Relaxed surfaces of MoO8Nb2 (Cmcm)

Miller indices refer to the conventional cell with roughly a = 12.8 Å, b = 3.8 Å, c = 12.7 Å. A slab's termination, or an adsorbate's site, needn't be the most stable one. Unless it was free, the lattice is the bulk crystal's, which may come from another functional.

A (001) slab (2 Mo, 4 Nb and 16 O atoms), relaxed in r2SCAN+rVV10 with the first 9 atoms held:
22
Lattice="3.7779 0 0 1.889 6.3637 0 0 0 27.4568" pbc="T T F"
O 2.547 0 11.913
Nb 3.317 1.766 11.913
O 1.511 2.471 11.913
O 3.4 3.893 11.913
Nb 1.428 4.598 11.913
O 3.76 1.34 13.728
O 1.871 5.024 13.728
Mo 0 0 15.082
O 1.889 0 15.082
O 5.595 6.339 7.359
Mo 1.994 6.361 9.024
O 1.847 0.025 9.194
O 3.659 1.594 10.038
O 1.776 4.774 10.018
O 1.879 4.616 16.302
O 3.759 0.922 16.599
Nb 1.877 4.129 18.001
O 3.766 3.614 18.318
O 1.876 2.006 18.442
Nb 3.765 1.423 18.832
O 1.877 5.773 18.838
O 3.762 1.6 20.518

A (100) slab (4 Mo, 8 Nb and 32 O atoms), relaxed in r2SCAN+rVV10 with the first 18 atoms held:
44
Lattice="3.7779 0 0 0 12.6768 0 0 0 27.5075" pbc="T T F"
Nb 1.428 3.169 11.988
Nb 2.35 9.508 11.988
O 1.871 1.354 12.414
O 1.871 4.985 12.414
O 1.907 7.692 12.414
O 1.907 11.323 12.414
O 0 0 13.754
Mo 1.889 0 13.754
O 0.658 3.169 13.754
O 0 6.338 13.754
Mo 1.889 6.338 13.754
O 3.12 9.508 13.754
O 1.871 1.354 15.094
O 1.871 4.985 15.094
O 1.907 7.692 15.094
O 1.907 11.323 15.094
Nb 1.428 3.169 15.52
Nb 2.35 9.508 15.52
O 3.721 4.547 7.849
O 0.116 8.162 7.826
O 2.049 6.348 7.891
Mo 0.329 6.346 8.301
O 3.433 1.664 8.425
O 0.34 11.047 8.445
Nb 3.424 3.173 9.181
Nb 0.34 9.528 9.184
O 1.544 3.39 9.834
O 2.229 9.296 9.829
O 0.273 6.38 9.985
O 3.422 3.074 11.292
O 0.354 9.607 11.295
O 3.424 3.268 16.212
O 0.356 9.412 16.215
O 3.505 0.041 17.522
O 1.549 2.958 17.678
O 2.234 9.728 17.674
Nb 3.438 3.19 18.324
Nb 0.354 9.512 18.326
O 3.438 4.708 19.063
O 0.345 8.003 19.082
Mo 3.449 0.008 19.206
O 1.729 0.01 19.616
O 3.662 1.824 19.682
O 0.056 10.885 19.659

A (101) slab (6 Mo, 12 Nb and 48 O atoms), relaxed in r2SCAN+rVV10 with the first 22 atoms held:
66
Lattice="3.7779 0 0 0 17.9636 0 0 0 27.7647" pbc="T T F"
O 3.76 2.568 11.908
Mo 0 4.473 11.894
O 1.889 4.473 11.894
O 0.018 6.378 11.881
O 1.907 11.55 11.908
O 0 13.455 11.894
Mo 1.889 13.455 11.894
O 1.871 15.359 11.881
O 1.511 0.486 12.396
O 0.378 9.467 12.396
Nb 3.317 0.985 12.894
Nb 2.35 9.967 12.894
O 3.76 4.467 13.799
O 1.907 13.449 13.799
O 2.547 2.236 14.14
O 3.12 11.218 14.14
O 3.76 0.006 14.481
O 1.907 8.988 14.481
Nb 3.317 3.488 15.386
Nb 2.35 12.47 15.386
O 1.511 3.987 15.884
O 0.378 12.969 15.884
O 1.688 0.492 6.413
O 0.201 9.474 6.413
O 0.191 6.596 6.912
O 1.698 15.578 6.912
Mo 0.069 8.334 7.629
Mo 1.82 17.316 7.629
O 2.11 4.733 7.942
O 2.091 8.239 7.881
O 3.557 13.714 7.942
O 3.576 17.221 7.881
Nb 0.351 5.218 8.312
Nb 1.538 14.199 8.312
O 1.659 0.21 9.41
O 0.519 6.735 9.404
O 0.229 9.192 9.41
O 1.369 15.717 9.404
O 0.043 4.349 10.001
O 1.846 13.331 10.001
Nb 0.356 8.039 10.886
Nb 1.533 17.021 10.886
O 2.227 8.421 11.357
O 3.44 17.403 11.357
O 3.768 1.948 16.344
Mo 1.595 8.944 16.309
O 1.898 10.93 16.344
Mo 0.294 17.926 16.309
O 2.007 0.111 16.446
O 3.66 9.093 16.446
O 1.761 7.222 16.595
O 0.128 16.204 16.595
O 3.425 5.007 17.039
O 2.241 13.989 17.039
Nb 1.534 5.101 17.657
Nb 0.355 14.083 17.657
O 0.122 0.205 18.397
O 1.767 9.187 18.397
O 1.539 3.868 18.827
O 0.35 12.85 18.827
O 1.679 6.545 19.149
O 0.21 15.527 19.149
Nb 1.727 8.193 19.852
Nb 0.161 17.175 19.852
O 3.614 8.353 20.496
O 2.052 17.335 20.496

A (100) slab (4 Mo, 8 Nb and 32 O atoms), relaxed in r2SCAN+rVV10 with the first 16 atoms held:
44
Lattice="3.7779 0 0 0 12.6768 0 0 0 26.0862" pbc="T T F"
O 3.76 1.354 11.201
O 3.76 4.985 11.201
O 0.018 7.692 11.201
O 0.018 11.323 11.201
Nb 3.317 3.169 11.627
Nb 0.461 9.508 11.627
O 1.511 3.169 12.332
O 2.267 9.508 12.332
O 3.4 3.169 13.754
O 0.378 9.508 13.754
Nb 1.428 3.169 14.459
Nb 2.35 9.508 14.459
O 1.871 1.354 14.885
O 1.871 4.985 14.885
O 1.907 7.692 14.885
O 1.907 11.323 14.885
O 1.589 3.169 7.283
O 2.189 9.508 7.283
Nb 3.177 3.169 8.133
Nb 0.601 9.508 8.133
O 3.741 1.346 8.5
O 3.741 4.993 8.5
O 0.037 7.684 8.5
O 0.037 11.331 8.5
Mo 0 0 9.819
Mo 0 6.338 9.819
O 1.889 0 9.861
O 2.473 3.169 9.856
O 1.889 6.338 9.861
O 1.305 9.508 9.856
O 0 0 16.225
O 0.584 3.169 16.23
O 0 6.338 16.225
O 3.194 9.508 16.23
Mo 1.889 0 16.267
Mo 1.889 6.338 16.267
O 1.852 1.346 17.586
O 1.852 4.993 17.586
O 1.926 7.684 17.586
O 1.926 11.331 17.586
Nb 1.288 3.169 17.953
Nb 2.49 9.508 17.953
O 3.478 3.169 18.803
O 0.3 9.508 18.803

A (101) slab (6 Mo, 12 Nb and 48 O atoms), relaxed in r2SCAN+rVV10 with the first 24 atoms held:
66
Lattice="3.7779 0 0 0 17.9636 0 0 0 28.2526" pbc="T T F"
O 0.658 6.745 11.881
O 1.231 15.727 11.881
O 1.871 4.515 12.222
O 0.018 13.497 12.222
Nb 1.428 7.997 13.127
Nb 0.461 16.978 13.127
O 3.4 8.496 13.625
O 2.267 17.478 13.625
O 1.907 2.604 14.14
O 0 4.509 14.126
Mo 1.889 4.509 14.126
O 1.871 6.413 14.113
O 3.76 11.586 14.14
Mo 0 13.491 14.126
O 1.889 13.491 14.126
O 0.018 15.395 14.113
O 0.378 0.521 14.628
O 1.511 9.503 14.628
Nb 2.35 1.021 15.125
Nb 3.317 10.003 15.125
O 1.907 4.503 16.031
O 3.76 13.485 16.031
O 3.12 2.272 16.372
O 2.547 11.254 16.372
O 3.473 3.381 7.187
O 3.569 17.74 7.714
O 2.05 10.174 8.243
O 0.278 12.416 8.666
Nb 3.472 3.423 8.884
Nb 2.177 11.981 9.036
O 1.582 3.991 9.319
Mo 3.429 17.777 9.384
O 3.605 1.737 9.613
O 1.96 7.271 9.555
O 3.676 15.851 9.613
O 1.698 17.791 9.645
O 0.184 9.109 9.702
Mo 2.237 9.051 9.757
O 2.199 13.774 10.033
O 3.483 5.239 10.081
O 2.204 11.088 10.55
Nb 1.529 5.558 10.656
Nb 0.556 14.509 10.704
O 1.96 8.948 11.577
O 3.748 17.806 11.601
O 1.818 0.069 16.675
O 0.03 9.176 16.652
Nb 3.222 12.472 17.548
Nb 2.249 3.459 17.596
O 1.574 15.893 17.702
O 0.295 3.778 18.172
O 1.579 13.207 18.219
Mo 1.54 17.93 18.496
O 0.173 7.28 18.639
O 2.08 9.19 18.608
O 0.102 11.13 18.64
O 3.594 17.872 18.551
O 1.818 1.747 18.698
O 2.196 5.026 18.933
Mo 0.349 9.204 18.868
Nb 1.601 15.001 19.217
Nb 0.306 5.595 19.369
O 3.5 14.565 19.586
O 1.728 16.808 20.01
O 0.208 9.241 20.539
O 0.305 5.636 21.065

A (100) slab (6 Mo, 12 Nb and 48 O atoms), relaxed in r2SCAN+rVV10 with the first 28 atoms held:
66
Lattice="3.7779 0 0 0 12.6768 0 0 0 33.8712" pbc="T T F"
O 0 0 13.754
Mo 1.889 0 13.754
O 0.658 3.169 13.754
O 0 6.338 13.754
Mo 1.889 6.338 13.754
O 3.12 9.508 13.754
O 1.871 1.354 15.094
O 1.871 4.985 15.094
O 1.907 7.692 15.094
O 1.907 11.323 15.094
Nb 1.428 3.169 15.52
Nb 2.35 9.508 15.52
O 3.4 3.169 16.225
O 0.378 9.508 16.225
O 1.511 3.169 17.646
O 2.267 9.508 17.646
Nb 3.317 3.169 18.351
Nb 0.461 9.508 18.351
O 3.76 1.354 18.778
O 3.76 4.985 18.778
O 0.018 7.692 18.778
O 0.018 11.323 18.778
Mo 0 0 20.117
O 1.889 0 20.117
O 2.547 3.169 20.117
Mo 0 6.338 20.117
O 1.889 6.338 20.117
O 1.231 9.508 20.117
O 0.107 8.159 7.847
O 3.73 4.548 7.863
O 2.049 6.348 7.921
Mo 0.328 6.344 8.326
O 3.463 1.661 8.43
O 0.307 11.05 8.447
Nb 3.454 3.167 9.192
Nb 0.307 9.535 9.195
O 1.574 3.39 9.844
O 2.197 9.299 9.84
O 0.269 6.371 10.011
O 3.456 3.06 11.298
O 0.319 9.621 11.301
Nb 1.468 3.165 11.995
Nb 2.308 9.512 11.995
O 1.875 1.346 12.415
O 1.916 4.974 12.423
O 1.867 7.702 12.423
O 1.902 11.332 12.416
O 0.022 1.363 21.448
O 3.751 11.313 21.448
O 3.765 4.994 21.456
O 0.014 7.685 21.456
Nb 3.359 3.174 21.876
Nb 0.421 9.503 21.876
O 1.57 3.282 22.57
O 2.211 9.398 22.573
O 1.62 0.033 23.86
O 3.47 2.961 24.031
O 0.315 9.728 24.027
Nb 1.582 3.197 24.677
Nb 2.213 9.506 24.679
O 1.582 4.711 25.424
O 2.204 7.999 25.441
Mo 1.561 0.006 25.545
O 3.618 0.01 25.951
O 1.782 1.82 26.024
O 1.937 10.886 26.008
